Relaxed structures from a DFT study of S on As's site at the As core of the Lomer edge dislocation in GaAs (F-43m)

They can include metastable forms and reference structures, such as a clean host or a free molecule. Learned potentials proposed many of the starting structures, and made any amorphous part.

The defect in the dipole's cell (As279Ga280S, charge +1), relaxed in r2SCAN:
560
Lattice="19.9079 -20.1493 -2.0116 19.9108 20.1493 1.9971 0 0 16.0337" pbc="T T T"
Ga 27.777 -0.61 -0.051
Ga 19.974 -17.994 -0.007
As 22.06 -16.56 -0.009
As 18.102 -16.496 -0.008
Ga 24.426 -12.287 -0.01
Ga 20.437 -12.25 -0.008
Ga 16.542 -12.143 -0.006
Ga 12.63 -11.982 -0.005
As 26.504 -10.888 -0.013
As 18.528 -10.757 -0.007
As 22.448 -10.815 -0.01
As 10.615 -10.678 -0.004
As 14.635 -10.682 -0.006
Ga 8.635 -6.678 -0.003
Ga 12.594 -6.677 -0.006
Ga 16.488 -6.569 -0.006
Ga 20.348 -6.483 -0.01
Ga 24.342 -6.485 -0.014
Ga 28.404 -6.422 -0.03
Ga 32.592 -6.373 0.013
As 10.614 -5.362 -0.004
As 6.731 -5.226 -0.003
As 14.498 -5.226 -0.005
As 18.342 -5.039 -0.008
As 22.295 -5.032 -0.01
As 26.314 -4.987 -0.016
As 30.471 -4.888 -0.049
As 34.69 -4.926 0.01
Ga 9.403 -1.239 -0.005
Ga 11.835 -1.239 -0.004
Ga 5.57 -0.822 -0.002
Ga 15.671 -0.821 -0.007
Ga 1.572 -0.739 -0.004
Ga 19.676 -0.742 -0.01
Ga 23.701 -0.698 -0.017
Ga 37.386 -0.683 -0.029
Ga 33.375 -0.561 -0.01
As 19.594 -19.392 2.001
Ga 18.301 -15.085 2.001
Ga 22.264 -15.139 1.997
As 20.335 -13.669 1.998
As 24.349 -13.736 1.995
As 16.478 -13.52 1.999
Ga 18.521 -9.365 1.998
Ga 22.439 -9.374 1.995
Ga 26.478 -9.407 1.994
Ga 30.512 -9.407 1.993
Ga 10.615 -9.335 2
Ga 14.621 -9.336 1.999
As 8.607 -8.019 2.001
As 12.621 -8.019 1.999
As 16.571 -7.936 1.998
As 20.459 -7.904 1.996
As 24.446 -7.936 1.994
As 28.489 -7.888 1.993
Ga 10.618 -4.03 2
Ga 6.855 -3.866 2.001
Ga 14.382 -3.866 1.999
Ga 29.942 -3.663 1.993
Ga 18.141 -3.629 1.997
Ga 22.083 -3.606 1.995
Ga 26.093 -3.551 1.994
Ga 34.964 -3.442 1.992
As 8.796 -2.511 2
As 12.44 -2.512 2
As 5.138 -2.212 2.003
As 16.1 -2.212 1.998
As 20.023 -2.146 1.997
As 23.995 -2.114 1.995
As 37.09 -2.084 1.991
As 28.059 -2.01 1.994
S 33.165 -1.847 1.992
Ga 8.193 1.913 2.002
Ga 13.05 1.912 1.998
Ga 4.07 2.102 2.003
Ga 17.175 2.1 1.996
Ga 21.184 2.148 1.996
Ga 25.122 2.209 1.996
Ga 35.961 2.242 1.99
Ga 28.798 2.666 1.994
Ga 32.268 2.688 1.992
As 10.62 3.113 2
As 6.251 3.472 2.001
As 14.991 3.472 1.998
As 19.093 3.587 1.997
As 23.063 3.637 1.996
As 26.776 3.922 1.994
As 34.29 3.936 1.992
As 30.525 4.27 1.993
Ga 8.597 7.719 2
Ga 12.635 7.722 2
Ga 16.713 7.87 1.998
Ga 20.703 7.902 1.997
Ga 24.6 8.004 1.995
Ga 28.513 8.165 1.994
As 10.615 9.247 1.999
As 14.631 9.273 1.998
As 18.689 9.342 1.999
As 22.614 9.393 1.995
As 26.506 9.466 1.995
Ga 24.651 13.581 1.994
Ga 16.766 13.704 2.011
Ga 20.785 13.671 1.996
As 18.838 15.128 1.998
As 22.795 15.111 1.997
Ga 19.97 -17.995 4.009
As 22.058 -16.561 4.002
As 18.094 -16.502 4.006
Ga 24.426 -12.286 4.001
Ga 20.437 -12.25 4.003
Ga 16.541 -12.144 4.004
Ga 12.629 -11.983 4.003
As 26.504 -10.887 4.001
As 18.527 -10.757 4.003
As 22.448 -10.815 4.001
As 10.614 -10.678 4.004
As 14.634 -10.682 4.003
Ga 8.635 -6.678 4.006
Ga 12.594 -6.677 4.004
Ga 16.488 -6.569 4.003
Ga 20.348 -6.483 4.002
Ga 24.342 -6.484 4.003
Ga 28.405 -6.422 4.016
Ga 32.593 -6.373 3.972
As 10.614 -5.362 4.005
As 6.731 -5.226 4.006
As 14.498 -5.226 4.004
As 18.342 -5.039 4.001
As 22.295 -5.032 4.001
As 26.315 -4.987 4.004
As 30.472 -4.888 4.035
As 34.691 -4.926 3.974
Ga 9.403 -1.238 4.005
Ga 11.835 -1.239 4.005
Ga 5.57 -0.822 4.008
Ga 15.671 -0.821 4.003
Ga 1.572 -0.739 4.011
Ga 19.676 -0.742 4.003
Ga 23.701 -0.698 4.008
Ga 37.386 -0.683 4.01
Ga 27.777 -0.61 4.039
Ga 33.375 -0.562 3.994
As 7.76 0.533 4.006
As 13.479 0.533 4.003
As 3.698 0.699 4.009
As 17.546 0.697 4.002
As 21.571 0.747 4.002
As 25.6 0.817 4.003
As 35.51 0.854 4
As 29.291 1.314 3.989
As 31.791 1.314 3.971
Ga 10.619 4.637 4.005
Ga 6.407 4.912 4.007
Ga 14.832 4.913 4.003
Ga 18.883 5.011 4.002
Ga 22.849 5.055 4.001
Ga 26.682 5.299 3.998
Ga 34.375 5.307 3.999
Ga 30.528 5.571 3.997
As 8.584 6.218 4.005
As 12.653 6.219 4.004
As 16.794 6.417 4.002
As 20.812 6.479 4.001
As 24.668 6.625 3.998
As 28.518 6.83 3.998
As 32.535 6.832 3.996
Ga 14.652 10.756 4.003
Ga 18.693 10.788 4.002
Ga 22.618 10.787 4
Ga 26.519 10.812 3.999
As 16.68 12.231 4.003
As 24.568 12.213 3.999
As 12.627 12.269 4.004
As 20.678 12.25 4.001
Ga 23.008 16.522 4.001
Ga 19.073 16.551 4.002
As 21.131 18.009 4.001
As 19.568 -19.402 6.006
Ga 18.298 -15.09 6.011
Ga 22.262 -15.139 6.007
As 20.332 -13.671 6.007
As 24.349 -13.736 6.005
As 16.474 -13.524 6.007
Ga 18.521 -9.365 6.008
Ga 22.441 -9.372 6.006
Ga 26.481 -9.405 6.008
Ga 30.526 -9.395 5.998
Ga 10.614 -9.336 6.009
Ga 14.621 -9.337 6.008
As 8.608 -8.02 6.01
As 12.621 -8.019 6.008
As 16.571 -7.937 6.008
As 20.46 -7.904 6.006
As 24.449 -7.936 6.007
As 28.493 -7.889 6.02
Ga 10.617 -4.029 6.009
Ga 6.851 -3.866 6.01
Ga 14.384 -3.865 6.008
Ga 18.15 -3.627 6.006
Ga 22.111 -3.6 6.005
Ga 26.187 -3.527 6.007
Ga 34.852 -3.509 6.003
Ga 30.493 -3.325 6.001
As 8.794 -2.51 6.008
As 12.44 -2.512 6.009
As 5.13 -2.213 6.011
As 16.105 -2.213 6.006
As 20.037 -2.148 6.006
As 24.038 -2.119 6.007
As 37.014 -2.11 6
As 28.192 -2.027 6.014
As 32.85 -2.016 5.952
Ga 8.191 1.912 6.011
Ga 13.05 1.913 6.008
Ga 4.067 2.101 6.014
Ga 17.175 2.101 6.006
Ga 21.184 2.149 6.007
Ga 25.12 2.21 6.01
Ga 35.951 2.229 6.02
Ga 28.799 2.665 5.994
Ga 32.27 2.656 5.991
As 10.62 3.112 6.01
As 6.249 3.471 6.011
As 14.991 3.472 6.008
As 19.092 3.587 6.006
As 23.062 3.638 6.006
As 26.777 3.92 5.999
As 34.283 3.926 5.998
As 30.536 4.256 5.991
Ga 8.597 7.719 6.011
Ga 12.635 7.722 6.008
Ga 16.712 7.87 6.007
Ga 20.703 7.903 6.005
Ga 24.6 8.003 6.003
Ga 28.513 8.165 6.003
As 10.615 9.247 6.01
As 14.631 9.273 6.009
As 18.689 9.343 6.006
As 22.614 9.393 6.004
As 26.506 9.465 6.004
Ga 24.651 13.581 6.004
Ga 16.767 13.704 5.995
Ga 20.785 13.671 6.007
As 18.838 15.128 6.005
As 22.796 15.111 6.005
Ga 19.959 -18 8.009
As 22.051 -16.565 8.008
As 18.079 -16.512 8.009
Ga 24.428 -12.285 8.01
Ga 20.437 -12.249 8.01
Ga 16.539 -12.146 8.011
Ga 12.627 -11.987 8.012
As 26.507 -10.885 8.012
As 18.526 -10.759 8.011
As 22.449 -10.814 8.009
As 10.614 -10.68 8.013
As 14.632 -10.685 8.011
Ga 8.636 -6.678 8.014
Ga 12.596 -6.676 8.012
Ga 16.492 -6.568 8.011
Ga 20.357 -6.479 8.009
Ga 24.363 -6.472 8.008
Ga 28.46 -6.366 8.007
Ga 32.587 -6.361 8.003
As 10.615 -5.362 8.013
As 6.731 -5.226 8.014
As 14.5 -5.226 8.012
As 18.348 -5.039 8.01
As 22.307 -5.03 8.009
As 26.343 -4.977 8.009
As 34.703 -4.964 8.004
As 30.526 -4.836 7.999
Ga 9.401 -1.238 8.013
Ga 11.834 -1.238 8.013
Ga 5.562 -0.822 8.016
Ga 15.673 -0.821 8.011
Ga 1.555 -0.74 8.017
Ga 19.681 -0.742 8.01
Ga 23.712 -0.697 8.011
Ga 37.342 -0.692 8.006
Ga 27.802 -0.614 8.018
Ga 33.246 -0.616 7.987
As 7.756 0.532 8.015
As 13.48 0.532 8.011
As 3.688 0.697 8.017
As 17.549 0.697 8.01
As 21.576 0.746 8.01
As 25.61 0.816 8.011
As 35.443 0.819 8.002
As 29.283 1.335 8.005
As 31.771 1.335 8.003
Ga 10.619 4.638 8.014
Ga 6.406 4.913 8.016
Ga 14.831 4.915 8.012
Ga 18.882 5.012 8.011
Ga 22.848 5.056 8.01
Ga 26.683 5.297 8.004
Ga 34.371 5.301 8.004
Ga 30.531 5.56 7.999
As 8.584 6.219 8.015
As 12.652 6.221 8.013
As 16.794 6.418 8.012
As 20.811 6.48 8.01
As 24.669 6.624 8.006
As 28.522 6.823 8.003
As 32.534 6.829 8.003
Ga 14.645 10.77 8.008
Ga 18.688 10.793 8.006
Ga 22.618 10.786 8.009
Ga 26.52 10.81 8.009
As 16.677 12.241 8.003
As 20.678 12.25 8.01
As 24.569 12.212 8.009
As 12.629 12.297 8.005
Ga 22.995 16.523 8.01
Ga 19.032 16.556 8.012
As 21.11 18.004 8.01
As 19.568 -19.402 10.013
Ga 18.297 -15.09 10.008
Ga 22.262 -15.14 10.01
As 20.332 -13.672 10.011
As 24.348 -13.738 10.011
As 16.474 -13.524 10.015
Ga 18.524 -9.364 10.013
Ga 22.447 -9.369 10.012
Ga 26.495 -9.388 10.011
Ga 30.527 -9.389 10.01
Ga 10.615 -9.336 10.016
Ga 14.622 -9.337 10.014
As 8.608 -8.02 10.018
As 12.621 -8.019 10.016
As 16.573 -7.937 10.015
As 20.463 -7.903 10.013
As 24.456 -7.93 10.011
As 28.51 -7.864 10.01
Ga 10.617 -4.029 10.017
Ga 6.85 -3.865 10.018
Ga 14.384 -3.865 10.016
Ga 18.153 -3.627 10.013
Ga 22.117 -3.598 10.012
Ga 26.205 -3.517 10.011
Ga 34.843 -3.509 10.009
Ga 30.527 -3.346 10.01
As 8.793 -2.511 10.017
As 12.44 -2.512 10.017
As 5.128 -2.213 10.02
As 16.106 -2.213 10.014
As 20.04 -2.148 10.013
As 24.046 -2.118 10.012
As 37.005 -2.113 10.007
As 28.213 -2.025 10.011
As 32.838 -2.017 10.009
Ga 8.189 1.912 10.019
Ga 13.049 1.913 10.015
Ga 4.062 2.1 10.021
Ga 17.175 2.101 10.014
Ga 21.184 2.149 10.013
Ga 25.12 2.209 10.013
Ga 35.93 2.209 10.007
Ga 28.793 2.675 10.01
Ga 32.263 2.673 10.009
As 10.619 3.113 10.018
As 6.247 3.47 10.019
As 14.99 3.473 10.016
As 19.092 3.588 10.015
As 23.061 3.639 10.014
As 26.77 3.925 10.011
As 34.282 3.927 10.009
As 30.528 4.268 10.01
Ga 8.602 7.724 10.018
Ga 12.636 7.728 10.016
Ga 16.71 7.875 10.014
Ga 20.701 7.905 10.012
Ga 24.601 8.001 10.012
Ga 28.517 8.156 10.011
As 10.619 9.255 10.017
As 14.63 9.281 10.014
As 18.688 9.347 10.012
As 22.615 9.392 10.012
As 26.51 9.46 10.012
Ga 24.651 13.582 10.012
Ga 16.774 13.689 10.015
Ga 20.784 13.674 10.014
As 18.835 15.126 10.014
As 22.795 15.111 10.013
Ga 19.97 -17.996 12.01
As 22.057 -16.562 12.015
As 18.094 -16.503 12.013
Ga 24.428 -12.285 12.013
Ga 20.438 -12.25 12.014
Ga 16.542 -12.144 12.017
Ga 12.629 -11.983 12.02
As 26.507 -10.886 12.009
As 18.528 -10.758 12.017
As 22.449 -10.815 12.013
As 10.615 -10.678 12.021
As 14.635 -10.682 12.019
Ga 8.636 -6.678 12.022
Ga 12.596 -6.677 12.02
Ga 16.492 -6.568 12.018
Ga 20.357 -6.48 12.016
Ga 24.363 -6.473 12.014
Ga 28.46 -6.366 12.013
Ga 32.587 -6.361 12.016
As 10.615 -5.362 12.021
As 6.731 -5.226 12.022
As 14.501 -5.226 12.02
As 18.348 -5.039 12.017
As 22.307 -5.03 12.016
As 26.342 -4.977 12.012
As 34.702 -4.964 12.014
As 30.526 -4.836 12.021
Ga 9.401 -1.238 12.021
Ga 11.834 -1.238 12.021
Ga 5.563 -0.822 12.023
Ga 15.673 -0.821 12.018
Ga 1.555 -0.74 12.023
Ga 19.681 -0.742 12.017
Ga 23.712 -0.697 12.013
Ga 37.342 -0.692 12.009
Ga 27.802 -0.614 12.003
Ga 33.246 -0.617 12.031
As 7.756 0.532 12.023
As 13.48 0.532 12.019
As 3.688 0.697 12.024
As 17.548 0.697 12.017
As 21.576 0.746 12.016
As 25.61 0.816 12.015
As 35.443 0.819 12.012
As 29.283 1.335 12.016
As 31.771 1.335 12.015
Ga 10.62 4.639 12.021
Ga 6.408 4.914 12.022
Ga 14.831 4.917 12.019
Ga 18.881 5.014 12.018
Ga 22.846 5.057 12.017
Ga 26.682 5.297 12.018
Ga 34.37 5.301 12.013
Ga 30.53 5.56 12.021
As 8.586 6.221 12.021
As 12.653 6.224 12.021
As 16.792 6.422 12.019
As 20.809 6.482 12.018
As 24.668 6.624 12.017
As 28.522 6.823 12.018
As 32.533 6.829 12.015
Ga 14.645 10.769 12.02
Ga 18.692 10.788 12.019
Ga 22.618 10.787 12.016
Ga 26.52 10.81 12.014
As 16.683 12.23 12.02
As 24.57 12.212 12.015
As 12.631 12.292 12.021
As 20.678 12.25 12.018
Ga 22.992 16.523 12.018
Ga 19.026 16.557 12.019
As 21.105 18.003 12.018
As 19.593 -19.392 14.018
Ga 18.301 -15.085 14.017
Ga 22.264 -15.139 14.019
As 20.335 -13.67 14.019
As 24.35 -13.736 14.018
As 16.478 -13.52 14.022
Ga 18.522 -9.365 14.021
Ga 22.441 -9.373 14.018
Ga 26.481 -9.405 14.013
Ga 30.525 -9.395 14.021
Ga 10.615 -9.335 14.025
Ga 14.622 -9.336 14.023
As 8.608 -8.019 14.026
As 12.621 -8.019 14.024
As 16.572 -7.937 14.023
As 20.46 -7.904 14.02
As 24.449 -7.936 14.015
As 28.493 -7.889 14
Ga 10.617 -4.03 14.025
Ga 6.851 -3.866 14.026
Ga 14.384 -3.866 14.024
Ga 18.15 -3.628 14.021
Ga 22.111 -3.6 14.019
Ga 26.187 -3.528 14.014
Ga 34.852 -3.509 14.015
Ga 30.493 -3.325 14.019
As 8.794 -2.511 14.025
As 12.44 -2.513 14.025
As 5.13 -2.213 14.028
As 16.105 -2.213 14.022
As 20.037 -2.148 14.021
As 24.038 -2.119 14.017
As 37.014 -2.11 14.015
As 28.192 -2.027 14.007
Ga 8.191 1.912 14.026
Ga 13.05 1.913 14.023
Ga 4.067 2.101 14.026
Ga 17.174 2.101 14.021
Ga 21.183 2.149 14.019
Ga 25.12 2.21 14.015
Ga 35.951 2.228 13.994
Ga 28.799 2.665 14.027
Ga 32.27 2.656 14.027
As 10.62 3.113 14.024
As 6.25 3.471 14.026
As 14.99 3.473 14.023
As 19.092 3.588 14.021
As 23.062 3.639 14.02
As 26.776 3.92 14.023
As 34.283 3.925 14.019
As 30.536 4.256 14.028
Ga 8.602 7.724 14.026
Ga 12.636 7.728 14.025
Ga 16.71 7.875 14.025
Ga 20.701 7.905 14.023
Ga 24.599 8.003 14.02
Ga 28.513 8.164 14.018
As 10.619 9.255 14.025
As 14.63 9.281 14.026
As 18.687 9.347 14.026
As 22.613 9.393 14.021
As 26.506 9.465 14.019
Ga 24.651 13.581 14.019
Ga 16.774 13.689 14.025
Ga 20.784 13.674 14.022
As 18.835 15.126 14.023
As 22.795 15.111 14.021
As 32.85 -2.016 14.066
As 7.76 0.533 16.031
As 13.479 0.533 16.027
As 3.698 0.699 16.032
As 17.546 0.698 16.025
As 21.571 0.747 16.024
As 25.599 0.817 16.022
As 35.51 0.854 16.014
As 29.29 1.314 16.032
As 31.791 1.314 16.047
Ga 10.62 4.638 16.029
Ga 6.407 4.913 16.03
Ga 14.831 4.914 16.027
Ga 18.882 5.011 16.026
Ga 22.848 5.055 16.025
Ga 26.682 5.299 16.024
Ga 34.375 5.306 16.018
Ga 30.528 5.571 16.023
As 8.585 6.219 16.029
As 12.653 6.221 16.028
As 16.794 6.418 16.027
As 20.812 6.479 16.026
As 24.668 6.625 16.025
As 28.518 6.83 16.023
As 32.535 6.832 16.022
Ga 14.645 10.77 16.033
Ga 18.688 10.793 16.032
Ga 22.617 10.787 16.025
Ga 26.519 10.811 16.024
As 16.677 12.241 16.037
As 24.568 12.213 16.024
As 12.629 12.297 16.036
As 20.677 12.25 16.026
Ga 22.995 16.522 16.025
Ga 19.032 16.556 16.026
As 21.11 18.004 16.025
